Relaxed structures from a DFT study of these cases:
- a 2-atom Au cluster on α-cristobalite SiO2(101) with 4.9 single silanols per nm²
- a single Au adatom on α-cristobalite SiO2(101) with 4.9 single silanols per nm²
- a 3-atom Au cluster on α-cristobalite SiO2(101) with 4.9 single silanols per nm²
- a 4-atom Au cluster on α-cristobalite SiO2(101) with 4.9 single silanols per nm²
- a 5-atom Au cluster on α-cristobalite SiO2(101) with 4.9 single silanols per nm²
- a 6-atom Au cluster on α-cristobalite SiO2(101) with 4.9 single silanols per nm²

They can include metastable forms and reference structures, such as a clean host or a free molecule. Learned potentials proposed many of the starting structures, and made any amorphous part.

A slab (Au4H16O64Si32), relaxed in r2SCAN+rVV10 with the first 40 atoms held:
116
Lattice="12.8567 0 0 -2.0524 12.6918 0 0 0 26.8" pbc="T T F"
H 7.08 2.814 2
H 3.353 5.987 2
H -0.375 9.16 2
H 8.755 12.333 2
H 1.73 0.184 2.474
H 10.859 3.357 2.474
H 7.132 6.53 2.474
H 3.405 9.703 2.474
O 5.86 1.102 3.332
O 2.133 4.275 3.332
O 11.262 7.448 3.332
O 7.535 10.621 3.332
Si 6.589 2.542 3.355
Si 2.862 5.715 3.355
Si -0.866 8.888 3.355
Si 8.264 12.061 3.355
Si 2.254 0.294 3.843
O 9.267 0.518 3.774
Si 11.383 3.467 3.843
O 5.539 3.691 3.774
Si 7.656 6.64 3.843
O 1.812 6.864 3.774
Si 3.929 9.813 3.843
O 10.941 10.037 3.774
O 0 2.816 3.898
O 9.129 5.989 3.898
O 5.402 9.162 3.898
O 1.675 12.335 3.898
Si 5.232 0.017 4.345
O 2.383 1.84 4.29
Si 1.505 3.19 4.345
O 11.512 5.013 4.29
Si 10.634 6.363 4.345
O 7.785 8.186 4.29
Si 6.907 9.536 4.345
O 4.058 11.359 4.29
O 7.806 2.578 4.414
O 4.078 5.75 4.414
O 0.351 8.923 4.414
O 9.48 12.096 4.414
Si 9.106 1.719 4.844
Si 10.78 11.238 4.848
O 10.405 2.679 4.867
Si 5.376 4.891 4.856
O 6.682 5.844 4.866
Si 1.65 8.065 4.855
O 2.955 9.019 4.865
O -0.774 12.193 4.865
O 5.279 0.672 5.811
O 1.526 3.835 5.825
O 10.654 6.991 5.833
O 6.894 10.172 5.835
O 8.925 1.11 6.328
O 10.586 10.652 6.34
O 5.182 4.314 6.353
O 1.451 7.507 6.358
O 1.814 11.656 7.221
Si 4.626 0.392 7.251
O 0.133 2.162 7.271
Si 0.912 3.581 7.294
O 9.271 5.344 7.331
Si 10.044 6.769 7.306
O 5.589 8.435 7.297
Si 6.306 9.883 7.312
O 3.582 1.57 7.587
O -0.102 4.781 7.671
O 9.033 7.97 7.666
O 5.244 11.031 7.745
Si 9.477 1.296 7.836
Si -1.709 10.852 7.845
Si 5.695 4.467 7.883
Si 1.995 7.687 7.875
O 10.946 0.673 8.033
O 7.189 3.854 8.027
O 3.461 7.04 8.025
O -0.246 10.197 8.013
O 9.592 2.867 8.203
O -1.551 12.416 8.216
O 5.817 0.409 8.343
Si 8.721 4.211 8.336
O 5.824 6.014 8.32
O 2.132 9.243 8.29
Si 1.281 10.612 8.348
Si 12.476 1.073 8.36
O 2.098 3.587 8.391
O 11.224 6.786 8.407
Si 4.989 7.396 8.397
O 7.507 9.951 8.389
O 8.446 0.514 8.803
Si 3.389 2.674 8.76
O 4.684 3.643 8.835
Si -0.312 5.934 8.791
Si 8.833 9.128 8.788
O 10.123 10.1 8.845
Si 5.083 12.275 8.764
O 0.973 6.907 8.856
O 1.523 11.247 9.824
O -0.26 1.678 9.859
O 8.88 4.771 9.895
O 5.065 8.058 9.873
H 1.271 12.163 10.002
O 3.081 1.8 10.093
H 9.787 4.843 10.234
O -0.69 5.299 10.241
O 8.521 8.494 10.249
H 0.614 1.664 10.266
H 5.911 8.064 10.332
O 4.882 11.761 10.328
H 4.146 11.153 10.485
H -0.039 4.757 10.697
H 9.253 8.245 10.815
H 3.136 2.266 10.966
Au 7.457 3.526 11.168
Au 6.613 1.097 11.363
Au 5.129 3.055 12.236
Au 2.729 3.645 12.785

A slab (Au4H16O64Si32), relaxed in r2SCAN+rVV10 with the first 40 atoms held:
116
Lattice="12.8567 0 0 -2.0524 12.6918 0 0 0 26.8" pbc="T T F"
H 7.08 2.814 2
H 3.353 5.987 2
H -0.375 9.16 2
H 8.755 12.333 2
H 1.73 0.184 2.474
H 10.859 3.357 2.474
H 7.132 6.53 2.474
H 3.405 9.703 2.474
O 5.86 1.102 3.332
O 2.133 4.275 3.332
O 11.262 7.448 3.332
O 7.535 10.621 3.332
Si 6.589 2.542 3.355
Si 2.862 5.715 3.355
Si -0.866 8.888 3.355
Si 8.264 12.061 3.355
Si 2.254 0.294 3.843
O 9.267 0.518 3.774
Si 11.383 3.467 3.843
O 5.539 3.691 3.774
Si 7.656 6.64 3.843
O 1.812 6.864 3.774
Si 3.929 9.813 3.843
O 10.941 10.037 3.774
O 0 2.816 3.898
O 9.129 5.989 3.898
O 5.402 9.162 3.898
O 1.675 12.335 3.898
Si 5.232 0.017 4.345
O 2.383 1.84 4.29
Si 1.505 3.19 4.345
O 11.512 5.013 4.29
Si 10.634 6.363 4.345
O 7.785 8.186 4.29
Si 6.907 9.536 4.345
O 4.058 11.359 4.29
O 7.806 2.578 4.414
O 4.078 5.75 4.414
O 0.351 8.923 4.414
O 9.48 12.096 4.414
Si 5.379 4.892 4.848
Si 1.652 8.065 4.846
Si 9.102 1.719 4.851
O 10.41 2.67 4.867
O 6.68 5.849 4.864
O 2.95 9.025 4.866
Si 10.778 11.237 4.855
O -0.773 12.191 4.867
O 5.258 0.654 5.828
O 1.487 3.803 5.847
O 10.682 7.022 5.81
O 6.939 10.187 5.821
O 8.876 1.155 6.347
O 5.195 4.303 6.338
O 1.48 7.461 6.336
O 10.584 10.661 6.353
O 9.328 5.271 7.218
Si 4.669 0.423 7.308
Si 0.948 3.542 7.349
Si 10.05 6.717 7.254
O 5.556 8.498 7.255
Si 6.33 9.918 7.289
O 1.848 11.687 7.325
O 0.218 2.101 7.392
O 8.977 7.862 7.614
O 3.652 1.612 7.684
O 5.313 11.107 7.678
Si 9.461 1.308 7.849
Si 5.774 4.506 7.837
O -0.116 4.691 7.779
Si 2.042 7.652 7.841
O 10.928 0.644 7.921
Si 11.106 10.791 7.881
O 7.239 3.85 7.991
O 3.51 7.024 8.034
O -0.247 10.198 8
O 5.933 6.071 8.204
O 2.157 9.222 8.21
O 9.612 2.857 8.288
Si 8.771 4.232 8.338
O 11.248 6.762 8.339
Si 5.046 7.415 8.35
Si 1.281 10.564 8.328
O 5.863 0.439 8.391
Si 12.425 1.02 8.404
O 2.175 3.638 8.392
O 7.523 9.917 8.38
O -1.649 12.328 8.361
Si 3.481 2.773 8.801
O 4.757 3.767 8.847
Si -0.292 5.944 8.78
O 1.014 6.88 8.821
Si 8.799 8.994 8.761
O 10.112 9.939 8.825
Si 5.112 12.265 8.795
O 8.469 0.524 8.856
O 9.014 4.865 9.816
O 5.182 8.023 9.847
O 12.466 1.69 9.88
O 1.396 11.139 9.881
H 8.733 5.77 10.003
O 8.476 8.155 10.116
O 3.298 2.028 10.224
H 6.066 8.012 10.236
H 2.276 11.353 10.228
O 4.727 11.639 10.244
O -0.513 5.45 10.349
H 11.608 4.84 10.495
H 12.367 1.114 10.642
H 5.354 11.054 10.681
H 3.233 2.556 11.022
H 8.546 8.655 10.966
Au 0.023 9.896 11.149
Au -0.86 7.487 11.377
Au 10.529 9.486 12.191
Au 8.17 10.295 12.635

A slab (Au4H16O64Si32), relaxed in PBEsol with the first 40 atoms held:
116
Lattice="12.8567 0 0 -2.0524 12.6918 0 0 0 26.8" pbc="T T F"
H 7.08 2.814 2
H 3.353 5.987 2
H -0.375 9.16 2
H 8.755 12.333 2
H 1.73 0.184 2.474
H 10.859 3.357 2.474
H 7.132 6.53 2.474
H 3.405 9.703 2.474
O 5.86 1.102 3.332
O 2.133 4.275 3.332
O 11.262 7.448 3.332
O 7.535 10.621 3.332
Si 6.589 2.542 3.355
Si 2.862 5.715 3.355
Si -0.866 8.888 3.355
Si 8.264 12.061 3.355
Si 2.254 0.294 3.843
O 9.267 0.518 3.774
Si 11.383 3.467 3.843
O 5.539 3.691 3.774
Si 7.656 6.64 3.843
O 1.812 6.864 3.774
Si 3.929 9.813 3.843
O 10.941 10.037 3.774
O 0 2.816 3.898
O 9.129 5.989 3.898
O 5.402 9.162 3.898
O 1.675 12.335 3.898
Si 5.232 0.017 4.345
O 2.383 1.84 4.29
Si 1.505 3.19 4.345
O 11.512 5.013 4.29
Si 10.634 6.363 4.345
O 7.785 8.186 4.29
Si 6.907 9.536 4.345
O 4.058 11.359 4.29
O 7.806 2.578 4.414
O 4.078 5.75 4.414
O 0.351 8.923 4.414
O 9.48 12.096 4.414
Si 9.11 1.721 4.867
O 10.415 2.679 4.878
Si 5.374 4.891 4.878
O 6.687 5.843 4.879
Si 1.649 8.065 4.863
O 2.964 9.013 4.883
Si 10.782 11.243 4.857
O -0.763 12.19 4.881
O 5.286 0.62 5.848
O 1.611 3.845 5.812
O 10.621 6.969 5.865
O 6.939 10.124 5.857
O 8.947 1.168 6.384
O 5.145 4.373 6.403
O 1.39 7.521 6.368
O 10.546 10.715 6.371
O 0.141 2.082 7.124
Si 0.907 3.512 7.217
Si 4.669 0.323 7.317
O 9.11 5.324 7.276
Si 9.991 6.684 7.333
O 5.552 8.423 7.344
Si 6.3 9.865 7.321
O 1.866 11.573 7.288
O -0.178 4.676 7.501
O 3.602 1.508 7.636
O 5.278 11.072 7.658
O 9.056 7.931 7.801
Si 9.417 1.378 7.931
Si 1.889 7.638 7.909
Si -1.737 10.918 7.877
Si 5.599 4.504 7.966
O 3.374 7.012 8.034
O -0.29 10.231 8.001
O 7.072 3.863 8.149
O 10.916 0.804 8.183
O -1.594 12.467 8.334
O 5.828 0.379 8.449
Si 12.476 1.158 8.363
O 9.492 2.942 8.355
O 2.03 3.535 8.383
Si 8.599 4.295 8.441
O 1.999 9.164 8.442
Si 1.232 10.599 8.436
O 5.704 6.045 8.478
O 11.153 6.556 8.464
Si 4.873 7.442 8.456
O 7.472 9.906 8.45
Si -0.35 5.713 8.734
Si 3.325 2.629 8.777
O 0.907 6.726 8.83
Si 8.846 9.155 8.839
Si 5.1 12.2 8.829
O 8.407 0.54 8.871
O 4.579 3.649 8.903
O 10.084 10.179 8.881
O -0.082 1.978 9.769
O 1.335 11.4 9.846
O 8.695 5.008 9.903
O 4.958 8.241 9.884
H -0.36 3.76 10.045
H 0.852 1.879 10.083
O -0.532 4.747 10.076
O 2.872 1.878 10.163
H 3.174 0.949 10.262
H 9.571 5.103 10.315
H 5.045 10.517 10.28
O 4.938 11.488 10.278
O 8.742 8.683 10.429
H 4.176 8.267 10.483
H 1.683 10.873 10.637
H 8.083 8.009 10.671
Au -0.622 6.395 11.53
Au 10.745 8.485 11.489
Au 0.414 8.699 12.092
Au 2.729 9.722 12.137

A slab (Au4H16O64Si32), relaxed in rev-vdW-DF2 with the first 40 atoms held:
116
Lattice="12.8567 0 0 -2.0524 12.6918 0 0 0 26.8" pbc="T T F"
H 7.08 2.814 2
H 3.353 5.987 2
H -0.375 9.16 2
H 8.755 12.333 2
H 1.73 0.184 2.474
H 10.859 3.357 2.474
H 7.132 6.53 2.474
H 3.405 9.703 2.474
O 5.86 1.102 3.332
O 2.133 4.275 3.332
O 11.262 7.448 3.332
O 7.535 10.621 3.332
Si 6.589 2.542 3.355
Si 2.862 5.715 3.355
Si -0.866 8.888 3.355
Si 8.264 12.061 3.355
Si 2.254 0.294 3.843
O 9.267 0.518 3.774
Si 11.383 3.467 3.843
O 5.539 3.691 3.774
Si 7.656 6.64 3.843
O 1.812 6.864 3.774
Si 3.929 9.813 3.843
O 10.941 10.037 3.774
O 0 2.816 3.898
O 9.129 5.989 3.898
O 5.402 9.162 3.898
O 1.675 12.335 3.898
Si 5.232 0.017 4.345
O 2.383 1.84 4.29
Si 1.505 3.19 4.345
O 11.512 5.013 4.29
Si 10.634 6.363 4.345
O 7.785 8.186 4.29
Si 6.907 9.536 4.345
O 4.058 11.359 4.29
O 7.806 2.578 4.414
O 4.078 5.75 4.414
O 0.351 8.923 4.414
O 9.48 12.096 4.414
Si 9.108 1.717 4.87
O 10.416 2.678 4.889
Si 5.374 4.887 4.879
O 6.688 5.844 4.891
Si 1.649 8.062 4.871
O 2.965 9.014 4.893
Si 10.78 11.239 4.864
O -0.763 12.191 4.891
O 5.28 0.63 5.849
O 1.604 3.842 5.82
O 10.621 6.987 5.861
O 6.933 10.144 5.854
O 8.927 1.136 6.375
O 5.14 4.333 6.392
O 1.397 7.499 6.375
O 10.542 10.679 6.37
O 0.15 2.069 7.146
Si 0.907 3.507 7.233
Si 4.65 0.331 7.316
O 9.149 5.302 7.273
Si 9.986 6.695 7.329
O 5.549 8.423 7.325
Si 6.287 9.876 7.316
O 1.856 11.57 7.28
O -0.188 4.669 7.524
O 3.576 1.511 7.645
O 5.251 11.071 7.669
O 9.009 7.913 7.791
Si 9.435 1.334 7.914
Si 5.635 4.468 7.943
Si 1.917 7.617 7.914
Si -1.727 10.865 7.878
O 3.399 6.97 8.041
O -0.278 10.166 7.992
O 10.926 0.717 8.127
O 7.108 3.808 8.102
O 9.552 2.905 8.324
O -1.562 12.422 8.317
Si 12.48 1.1 8.354
O 2.027 3.539 8.409
Si 8.635 4.246 8.416
O 5.77 6.022 8.42
Si 4.912 7.405 8.434
O 2.048 9.152 8.431
O 7.46 9.923 8.449
Si 1.243 10.571 8.424
O 5.81 0.393 8.455
O 11.164 6.609 8.455
Si -0.357 5.737 8.733
Si 3.333 2.637 8.797
Si 8.818 9.136 8.844
Si 5.082 12.211 8.835
O 8.41 0.531 8.872
O 4.604 3.647 8.901
O 0.919 6.729 8.851
O 10.085 10.134 8.886
O -0.144 1.895 9.787
O 1.329 11.371 9.839
O 8.717 4.936 9.896
O 5.03 8.171 9.881
H -0.402 3.848 10.097
O -0.585 4.82 10.107
H 0.759 1.787 10.161
O 2.926 1.903 10.206
H 3.255 0.991 10.335
H 9.58 4.964 10.343
O 4.892 11.525 10.298
O 8.696 8.646 10.425
H 5.143 10.589 10.379
H 4.275 8.165 10.504
H 1.684 10.877 10.635
H 8.035 7.972 10.659
Au 10.739 8.57 11.603
Au -0.601 6.466 11.673
Au 0.434 8.805 12.233
Au 2.78 9.815 12.286

A slab (Au4H16O64Si32), relaxed in PBEsol with the first 40 atoms held:
116
Lattice="12.8567 0 0 -2.0524 12.6918 0 0 0 26.8" pbc="T T F"
H 7.08 2.814 2
H 3.353 5.987 2
H -0.375 9.16 2
H 8.755 12.333 2
H 1.73 0.184 2.474
H 10.859 3.357 2.474
H 7.132 6.53 2.474
H 3.405 9.703 2.474
O 5.86 1.102 3.332
O 2.133 4.275 3.332
O 11.262 7.448 3.332
O 7.535 10.621 3.332
Si 6.589 2.542 3.355
Si 2.862 5.715 3.355
Si -0.866 8.888 3.355
Si 8.264 12.061 3.355
Si 2.254 0.294 3.843
O 9.267 0.518 3.774
Si 11.383 3.467 3.843
O 5.539 3.691 3.774
Si 7.656 6.64 3.843
O 1.812 6.864 3.774
Si 3.929 9.813 3.843
O 10.941 10.037 3.774
O 0 2.816 3.898
O 9.129 5.989 3.898
O 5.402 9.162 3.898
O 1.675 12.335 3.898
Si 5.232 0.017 4.345
O 2.383 1.84 4.29
Si 1.505 3.19 4.345
O 11.512 5.013 4.29
Si 10.634 6.363 4.345
O 7.785 8.186 4.29
Si 6.907 9.536 4.345
O 4.058 11.359 4.29
O 7.806 2.578 4.414
O 4.078 5.75 4.414
O 0.351 8.923 4.414
O 9.48 12.096 4.414
Si 9.111 1.718 4.855
O 10.41 2.684 4.882
Si 5.379 4.889 4.869
O 6.688 5.846 4.88
Si 1.653 8.064 4.872
O 2.961 9.021 4.881
Si 10.783 11.237 4.861
O -0.768 12.195 4.88
O 5.264 0.664 5.827
O 1.534 3.838 5.832
O 10.638 6.987 5.843
O 6.889 10.171 5.844
O 8.947 1.108 6.348
O 5.195 4.312 6.376
O 1.456 7.523 6.392
O 10.585 10.656 6.362
Si 4.616 0.384 7.279
O 0.123 2.158 7.27
Si 0.91 3.579 7.303
Si 10.029 6.783 7.325
O 5.571 8.439 7.324
Si 6.292 9.89 7.325
O 1.805 11.641 7.256
O 9.253 5.356 7.388
O 3.566 1.562 7.635
O -0.117 4.782 7.668
O 9.017 7.991 7.684
O 5.221 11.042 7.747
Si 9.489 1.302 7.867
Si 5.69 4.476 7.92
Si 1.98 7.69 7.93
Si -1.717 10.858 7.879
O 10.958 0.682 8.113
O 7.184 3.856 8.103
O 3.45 7.043 8.104
O -0.259 10.186 8.068
O 9.6 2.876 8.24
O -1.536 12.423 8.255
O 5.81 0.419 8.38
Si 12.499 1.091 8.405
O 2.085 3.592 8.418
Si 8.721 4.218 8.409
O 5.826 6.027 8.354
O 11.225 6.828 8.418
O 2.116 9.243 8.379
O 7.489 9.986 8.412
Si 1.267 10.621 8.413
Si 4.987 7.411 8.454
O 8.457 0.503 8.829
Si 3.378 2.677 8.81
Si -0.341 5.924 8.802
Si 8.81 9.145 8.817
Si 5.08 12.278 8.789
O 4.673 3.655 8.877
O 0.957 6.887 8.908
O 10.106 10.117 8.888
O -0.163 1.72 9.895
O 5.096 8.069 9.935
O 1.515 11.279 9.885
O 8.94 4.767 9.975
H 1.269 12.213 10.043
H 0.752 1.681 10.241
O 3.051 1.833 10.165
O -0.797 5.258 10.23
H 9.883 4.84 10.256
H 5.985 8.141 10.329
O 8.454 8.52 10.28
O 4.898 11.729 10.358
H 4.087 11.206 10.521
H -0.242 4.551 10.602
H 9.166 8.142 10.817
H 3.185 2.283 11.068
Au 7.609 3.467 11.243
Au 6.799 1.026 11.389
Au 5.322 2.925 12.353
Au 2.921 3.333 12.996

A slab (Au4H16O64Si32), relaxed in rev-vdW-DF2 with the first 40 atoms held:
116
Lattice="12.8567 0 0 -2.0524 12.6918 0 0 0 26.8" pbc="T T F"
H 7.08 2.814 2
H 3.353 5.987 2
H -0.375 9.16 2
H 8.755 12.333 2
H 1.73 0.184 2.474
H 10.859 3.357 2.474
H 7.132 6.53 2.474
H 3.405 9.703 2.474
O 5.86 1.102 3.332
O 2.133 4.275 3.332
O 11.262 7.448 3.332
O 7.535 10.621 3.332
Si 6.589 2.542 3.355
Si 2.862 5.715 3.355
Si -0.866 8.888 3.355
Si 8.264 12.061 3.355
Si 2.254 0.294 3.843
O 9.267 0.518 3.774
Si 11.383 3.467 3.843
O 5.539 3.691 3.774
Si 7.656 6.64 3.843
O 1.812 6.864 3.774
Si 3.929 9.813 3.843
O 10.941 10.037 3.774
O 0 2.816 3.898
O 9.129 5.989 3.898
O 5.402 9.162 3.898
O 1.675 12.335 3.898
Si 5.232 0.017 4.345
O 2.383 1.84 4.29
Si 1.505 3.19 4.345
O 11.512 5.013 4.29
Si 10.634 6.363 4.345
O 7.785 8.186 4.29
Si 6.907 9.536 4.345
O 4.058 11.359 4.29
O 7.806 2.578 4.414
O 4.078 5.75 4.414
O 0.351 8.923 4.414
O 9.48 12.096 4.414
Si 9.107 1.715 4.862
O 10.413 2.679 4.893
Si 5.378 4.887 4.874
O 6.69 5.845 4.891
Si 1.651 8.062 4.874
O 2.962 9.02 4.891
Si 10.781 11.235 4.867
O -0.767 12.194 4.891
O 5.278 0.674 5.824
O 1.526 3.842 5.836
O 10.651 6.998 5.844
O 6.893 10.178 5.846
O 8.916 1.097 6.353
O 5.179 4.3 6.379
O 1.443 7.495 6.385
O 10.576 10.638 6.365
O 1.822 11.635 7.247
Si 4.622 0.389 7.273
O 0.139 2.14 7.287
Si 0.906 3.577 7.311
Si 10.034 6.769 7.323
O 5.592 8.419 7.319
Si 6.298 9.883 7.329
O 9.274 5.326 7.351
O 3.556 1.561 7.612
O -0.133 4.771 7.688
O 9 7.964 7.685
O 5.213 11.027 7.758
Si 9.488 1.273 7.868
Si 5.706 4.446 7.918
Si 2.003 7.662 7.912
Si -1.701 10.826 7.878
O -0.236 10.149 8.034
O 10.959 0.625 8.054
O 7.201 3.807 8.064
O 3.471 6.993 8.054
O 9.631 2.849 8.248
O 2.163 9.223 8.344
O -1.516 12.395 8.262
O 5.813 0.432 8.382
Si 12.49 1.051 8.396
O 2.092 3.604 8.424
Si 8.737 4.191 8.378
O 5.862 5.999 8.363
O 11.217 6.81 8.436
Si 5 7.378 8.437
O 7.499 9.977 8.42
Si 1.291 10.591 8.389
Si 3.377 2.668 8.799
Si -0.332 5.924 8.825
Si 8.815 9.122 8.825
Si 5.073 12.267 8.801
O 8.455 0.494 8.851
O 4.689 3.629 8.885
O 0.976 6.882 8.907
O 10.129 10.078 8.894
O -0.253 1.668 9.903
O 8.904 4.763 9.944
O 5.064 8.046 9.923
O 1.519 11.236 9.875
H 1.251 12.16 10.049
O 3.056 1.795 10.144
H 0.633 1.638 10.31
H 9.827 4.829 10.273
O -0.744 5.282 10.277
O 8.474 8.485 10.291
H 5.922 8.062 10.381
O 4.869 11.732 10.371
H 4.102 11.144 10.521
H -0.109 4.7 10.729
H 9.204 8.187 10.854
H 3.128 2.261 11.028
Au 7.503 3.519 11.288
Au 6.662 1.062 11.481
Au 5.162 3.028 12.385
Au 2.725 3.585 12.916

A slab (Au5H16O64Si32, net moment 1 μB), relaxed in r2SCAN+rVV10 with the first 40 atoms held:
117
Lattice="12.8567 0 0 -2.0524 12.6918 0 0 0 26.8" pbc="T T F"
H 7.08 2.814 2
H 3.353 5.987 2
H -0.375 9.16 2
H 8.755 12.333 2
H 1.73 0.184 2.474
H 10.859 3.357 2.474
H 7.132 6.53 2.474
H 3.405 9.703 2.474
O 5.86 1.102 3.332
O 2.133 4.275 3.332
O 11.262 7.448 3.332
O 7.535 10.621 3.332
Si 6.589 2.542 3.355
Si 2.862 5.715 3.355
Si -0.866 8.888 3.355
Si 8.264 12.061 3.355
Si 2.254 0.294 3.843
O 9.267 0.518 3.774
Si 11.383 3.467 3.843
O 5.539 3.691 3.774
Si 7.656 6.64 3.843
O 1.812 6.864 3.774
Si 3.929 9.813 3.843
O 10.941 10.037 3.774
O 0 2.816 3.898
O 9.129 5.989 3.898
O 5.402 9.162 3.898
O 1.675 12.335 3.898
Si 5.232 0.017 4.345
O 2.383 1.84 4.29
Si 1.505 3.19 4.345
O 11.512 5.013 4.29
Si 10.634 6.363 4.345
O 7.785 8.186 4.29
Si 6.907 9.536 4.345
O 4.058 11.359 4.29
O 7.806 2.578 4.414
O 4.078 5.75 4.414
O 0.351 8.923 4.414
O 9.48 12.096 4.414
Si 9.102 1.719 4.847
Si 5.38 4.892 4.848
O 10.408 2.671 4.867
O 6.679 5.851 4.864
Si 1.649 8.062 4.852
O 2.951 9.022 4.866
Si 10.781 11.239 4.855
O -0.772 12.193 4.866
O 5.237 0.643 5.835
O 1.547 3.829 5.825
O 10.675 7.007 5.822
O 6.903 10.179 5.828
O 8.866 1.14 6.333
O 5.212 4.294 6.338
O 1.452 7.473 6.344
O 10.604 10.674 6.36
O 0.088 2.168 7.221
O 9.229 5.337 7.235
Si 4.594 0.438 7.298
Si 0.885 3.577 7.272
Si 10.008 6.755 7.264
O 5.43 8.552 7.269
Si 6.239 9.952 7.28
O 1.759 11.708 7.324
O 3.588 1.651 7.637
O -0.134 4.79 7.598
O 8.982 7.961 7.584
O 5.258 11.178 7.651
Si 9.415 1.347 7.841
Si 5.715 4.541 7.858
Si 1.947 7.666 7.874
Si 11.069 10.883 7.901
O 10.87 0.677 7.984
O 7.177 3.91 8.118
O 3.414 7.041 8.099
O 9.574 2.911 8.209
O 5.841 6.116 8.179
O 2.073 9.241 8.23
O -0.313 10.264 8.151
Si 12.383 1.132 8.335
O -1.677 12.446 8.291
O 5.763 0.456 8.415
O 2.035 3.586 8.409
Si 8.728 4.277 8.362
O 11.162 6.773 8.399
Si 4.951 7.451 8.367
O 7.418 9.942 8.39
Si 1.239 10.604 8.383
Si 8.742 9.085 8.72
O 8.377 0.615 8.843
Si 3.391 2.789 8.782
O 4.656 3.8 8.827
Si -0.373 5.903 8.752
O 0.894 6.908 8.839
O 10.018 10.067 8.822
Si 5.048 12.32 8.784
O 12.53 1.937 9.737
O 8.956 4.923 9.839
O 5.123 8.047 9.865
O 1.459 11.19 9.912
O 8.354 8.331 10.129
O 3.196 2.11 10.241
H 9.861 4.878 10.179
O -0.717 5.168 10.162
H 6.018 8.066 10.223
H 2.362 11.28 10.25
O 4.715 11.686 10.246
H -0.332 4.293 10.303
H 8.903 7.595 10.424
H 12.51 1.393 10.553
H 5.43 11.255 10.733
H 3.931 2.153 10.854
Au -0.389 11.763 11.19
Au 8.324 10.329 11.792
Au 9.574 0.111 11.925
Au 10.934 9.763 12.03
Au 10.103 12.372 11.953

A slab (Au5H16O64Si32, net moment 1 μB), relaxed in r2SCAN+rVV10 with the first 40 atoms held:
117
Lattice="12.8567 0 0 -2.0524 12.6918 0 0 0 26.8" pbc="T T F"
H 7.08 2.814 2
H 3.353 5.987 2
H -0.375 9.16 2
H 8.755 12.333 2
H 1.73 0.184 2.474
H 10.859 3.357 2.474
H 7.132 6.53 2.474
H 3.405 9.703 2.474
O 5.86 1.102 3.332
O 2.133 4.275 3.332
O 11.262 7.448 3.332
O 7.535 10.621 3.332
Si 6.589 2.542 3.355
Si 2.862 5.715 3.355
Si -0.866 8.888 3.355
Si 8.264 12.061 3.355
Si 2.254 0.294 3.843
O 9.267 0.518 3.774
Si 11.383 3.467 3.843
O 5.539 3.691 3.774
Si 7.656 6.64 3.843
O 1.812 6.864 3.774
Si 3.929 9.813 3.843
O 10.941 10.037 3.774
O 0 2.816 3.898
O 9.129 5.989 3.898
O 5.402 9.162 3.898
O 1.675 12.335 3.898
Si 5.232 0.017 4.345
O 2.383 1.84 4.29
Si 1.505 3.19 4.345
O 11.512 5.013 4.29
Si 10.634 6.363 4.345
O 7.785 8.186 4.29
Si 6.907 9.536 4.345
O 4.058 11.359 4.29
O 7.806 2.578 4.414
O 4.078 5.75 4.414
O 0.351 8.923 4.414
O 9.48 12.096 4.414
Si 9.107 1.722 4.849
Si 5.376 4.893 4.849
Si 10.777 11.237 4.849
O 10.41 2.674 4.866
O 6.681 5.845 4.868
Si 1.648 8.065 4.851
O 2.954 9.019 4.866
O -0.773 12.189 4.867
O 5.276 0.646 5.829
O 1.532 3.829 5.827
O 10.681 6.989 5.83
O 6.917 10.143 5.848
O 5.163 4.307 6.338
O 1.44 7.498 6.347
O 10.557 10.651 6.334
O 8.918 1.158 6.35
O 9.294 5.279 7.248
Si 4.655 0.34 7.279
O 0.191 2.095 7.255
Si 0.914 3.542 7.288
Si 10.069 6.702 7.294
O 5.591 8.429 7.329
Si 6.359 9.851 7.335
O 1.866 11.594 7.25
O 3.587 1.488 7.651
O -0.126 4.706 7.682
O 9.035 7.883 7.663
Si -1.734 10.81 7.842
O 5.311 11.018 7.756
Si 9.473 1.333 7.861
Si 5.709 4.441 7.854
Si 1.995 7.638 7.861
O -0.26 10.152 7.943
O 10.941 0.692 8.02
O 7.186 3.804 7.98
O 3.467 6.992 7.97
O 9.57 2.88 8.315
Si 8.7 4.244 8.341
O 5.82 5.979 8.325
O 2.111 9.186 8.327
Si 1.255 10.553 8.326
O -1.583 12.365 8.252
O 5.843 0.376 8.38
Si 12.477 1.046 8.356
O 2.108 3.559 8.383
O 11.243 6.708 8.402
Si 4.986 7.363 8.387
O 7.552 9.893 8.421
Si 3.393 2.66 8.749
O 8.457 0.52 8.822
O 4.703 3.601 8.802
Si -0.292 5.866 8.811
O 0.994 6.843 8.842
Si 8.865 9.019 8.81
O 10.13 10.029 8.842
Si 5.12 12.247 8.776
O 12.571 1.689 9.842
O 8.841 5.022 9.763
O 1.368 11.332 9.76
O 5.109 8.05 9.855
H 0.59 1.858 10.209
O 3.064 1.978 10.201
H 3.386 1.075 10.324
O -0.403 5.252 10.301
H 8.688 7.381 10.307
O 8.684 8.344 10.266
O 4.829 11.722 10.315
H 11.748 4.623 10.474
H 8.411 4.635 10.551
H 5.136 7.434 10.606
H 1.248 10.813 10.559
H 5.348 10.991 10.669
Au 6.448 1.061 11.429
Au 5.077 3.239 11.73
Au 3.842 5.55 11.676
Au 6.426 5.537 12.223
Au 7.709 3.223 12.311
